Relaxed structures from a DFT study of Sb on Al's site in Al7BN8 (Cm)

They can include metastable forms and reference structures, such as a clean host or a free molecule. Learned potentials proposed many of the starting structures, and made any amorphous part.

A periodic cell (Al41B6N48Sb, charge -4), relaxed in DD-RSH-CAM:
96
Lattice="9.7657 0 0.0055 4.8829 -9.1373 0.0027 -0.0177 0 -10.5579" pbc="T T T"
N 8.093 -9.061 -10.49
Al 4.937 -6.135 -10.549
N 7.992 -3.078 -10.522
Al 9.867 -3.033 -10.529
Al 5.124 -0.006 -10.531
N 10.528 -7.616 -9.658
Al 12.484 -7.583 -9.699
Al 2.48 -4.556 -9.7
N 4.651 -7.707 -9.627
N 5.518 -4.591 -9.649
Al 7.431 -4.613 -9.635
N 10.375 -4.56 -9.639
N 5.463 -1.595 -9.61
Al 7.334 -1.613 -9.625
N 10.376 -1.48 -9.631
Al 2.497 -1.423 -9.601
Sb 7.482 -7.306 -9.488
Al 9.866 -7.627 -7.882
N 3.051 -4.673 -7.873
Al 4.967 -4.609 -7.871
Al 9.792 -4.579 -7.876
Al 4.859 -7.615 -7.832
N 7.919 -1.612 -7.793
Al 4.939 -1.532 -7.833
Al 9.836 -1.528 -7.849
N 12.704 -7.467 -7.715
N 7.889 -4.324 -7.735
N 3.027 -1.443 -7.749
N 8.007 -7.965 -7.479
N 5.55 -6.12 -6.988
Al 7.417 -6.118 -7.037
N 10.55 -6.081 -7.026
B 12.194 -6.147 -7.013
Al 2.496 -3.104 -6.97
N 5.689 -3.054 -7.003
N 10.418 -3.06 -7.001
B 7.35 -3.035 -6.983
N 0.805 -0.02 -6.986
N 5.549 -0.034 -6.98
Al 12.251 -9.112 -6.937
B 2.495 -0.066 -6.879
N 12.712 -6.077 -5.563
N 7.868 -3.013 -5.411
N 8.014 -6.089 -5.274
Al 9.902 -6.096 -5.262
Al 4.984 -3.056 -5.255
Al 9.773 -3.063 -5.276
N 2.978 -0.083 -5.296
Al 4.881 -0.006 -5.267
N 12.888 -9.11 -5.206
Al 4.825 -6.102 -5.24
N 3.112 -3.094 -5.226
Al 0.112 -0.013 -5.24
N 5.51 -7.616 -4.365
Al 7.38 -7.596 -4.379
N 10.398 -7.642 -4.375
N 5.504 -4.582 -4.38
Al 7.37 -4.583 -4.422
N 10.398 -4.551 -4.367
Al 7.368 -1.483 -4.352
Al 12.322 -7.526 -4.27
Al 2.552 -4.663 -4.28
Al 2.482 -1.609 -4.305
N 10.366 -1.567 -4.339
N 5.484 -1.518 -4.348
Al 4.86 -7.563 -2.595
Al 9.88 -7.612 -2.594
N 7.954 -7.476 -2.573
N 7.941 -4.654 -2.637
Al 4.854 -4.634 -2.604
Al 9.867 -4.573 -2.588
Al 4.923 -1.572 -2.566
Al 9.814 -1.494 -2.564
N 3.014 -1.563 -2.472
N 7.907 -1.496 -2.538
N 12.745 -7.987 -2.417
N 2.978 -4.179 -2.434
Al 12.35 -6.07 -1.917
N 10.49 -6.094 -1.782
B 7.41 -6.032 -1.828
N 5.661 -0.058 -1.762
N 5.535 -9.105 -1.707
Al 7.38 -9.045 -1.67
N 5.763 -6.099 -1.726
N 5.528 -3.094 -1.722
Al 7.372 -3.106 -1.711
B 2.453 -2.952 -1.692
N 10.554 -3.001 -1.711
B 7.311 -0.111 -1.714
N 8.05 -5.912 -0.466
N 7.76 -0.174 -0.184
N 12.84 -5.976 -0.117
N 2.986 -2.948 -0.08
Al 9.883 -6.097 -0.023
Al 4.88 -3.083 0
Al 9.637 -0.057 -0.034

A periodic cell (Al41B6N48Sb, charge -3, atomic moments summing to 0.6 μB), relaxed in r2SCAN:
96
Lattice="9.7657 0 0.0055 4.8829 -9.1373 0.0027 -0.0177 0 -10.5579" pbc="T T T"
Al 4.965 -6.11 -10.506
Al 9.812 -6.134 -10.501
N 8.041 -3.054 -10.521
Al 9.906 -3.053 -10.521
Al 4.878 -3.041 -10.547
Al 5.167 -0.014 -10.547
N 10.628 -7.639 -9.657
Al 12.53 -7.593 -9.652
N 5.592 -1.584 -9.657
Al 2.558 -1.523 -9.713
N 4.722 -7.7 -9.589
Al 2.494 -4.577 -9.64
Al 7.41 -4.584 -9.618
N 10.394 -4.575 -9.613
N 5.495 -4.547 -9.63
Al 7.427 -1.563 -9.649
N 10.427 -1.487 -9.644
Sb 7.556 -7.311 -9.404
N 3.186 -1.823 -8.042
Al 9.826 -7.599 -7.915
Al 4.948 -4.565 -7.854
Al 9.811 -4.563 -7.858
Al 4.975 -1.568 -7.912
Al 4.881 -7.569 -7.796
N 3.032 -4.787 -7.778
N 7.995 -1.547 -7.813
Al 9.923 -1.489 -7.846
N 7.92 -4.293 -7.726
N 12.743 -7.457 -7.636
N 7.987 -7.84 -7.228
Al 12.226 -9.119 -6.965
N 5.541 -6.062 -6.962
N 10.568 -6.076 -6.993
B 12.203 -6.127 -6.993
Al 7.401 -6.026 -7.016
Al 2.51 -3.132 -7.025
N 5.742 -3.04 -6.994
B 7.358 -3.03 -6.972
N 10.432 -3.037 -6.985
N 5.51 -0.036 -7.02
N 5.721 -9.081 -6.9
B 7.215 -8.811 -6.556
N 7.866 -2.988 -5.395
Al 9.722 -9.12 -5.307
Al 4.867 -6.066 -5.256
Al 9.862 -6.077 -5.263
N 12.745 -6.079 -5.333
N 3.115 -3.047 -5.273
Al 4.986 -3.02 -5.273
Al 9.757 -3.039 -5.281
Al 4.951 -9.125 -5.184
N 12.862 -9.127 -5.22
N 7.991 -6.019 -5.227
N 2.925 -0.027 -5.194
N 10.36 -7.63 -4.376
N 5.481 -4.556 -4.355
Al 2.486 -4.535 -4.369
Al 7.355 -4.527 -4.401
N 10.378 -4.531 -4.358
N 5.467 -1.48 -4.363
Al 7.347 -1.48 -4.357
N 5.492 -7.565 -4.334
Al 12.242 -7.623 -4.348
Al 7.373 -7.511 -4.313
Al 2.455 -1.607 -4.322
N 10.351 -1.551 -4.336
Al 4.964 -7.603 -2.552
Al 9.852 -7.599 -2.582
N 7.918 -4.604 -2.625
Al 9.826 -4.581 -2.575
Al 4.952 -4.547 -2.569
N 3.044 -4.432 -2.557
Al 4.936 -1.532 -2.575
Al 9.843 -1.516 -2.557
N 12.829 -7.723 -2.535
N 7.943 -7.469 -2.539
N 3.027 -1.674 -2.534
N 7.932 -1.418 -2.549
B 7.392 -5.986 -1.786
N 5.737 -0.007 -1.799
N 5.577 -9.128 -1.714
Al 7.426 -9.117 -1.699
N 5.712 -6.07 -1.726
N 10.446 -6.091 -1.737
Al 12.268 -6.077 -1.724
B 2.481 -3.064 -1.721
N 10.587 -3.05 -1.733
N 5.555 -3.037 -1.716
Al 7.399 -3.041 -1.685
B 7.345 -0.063 -1.729
N 8.007 -5.828 -0.443
N 7.853 -0.113 -0.25
N 2.996 -3.075 -0.203
N 3.341 -0.141 -0.091
N 12.874 -5.991 -0.036
Al 9.728 -0.048 -0.019
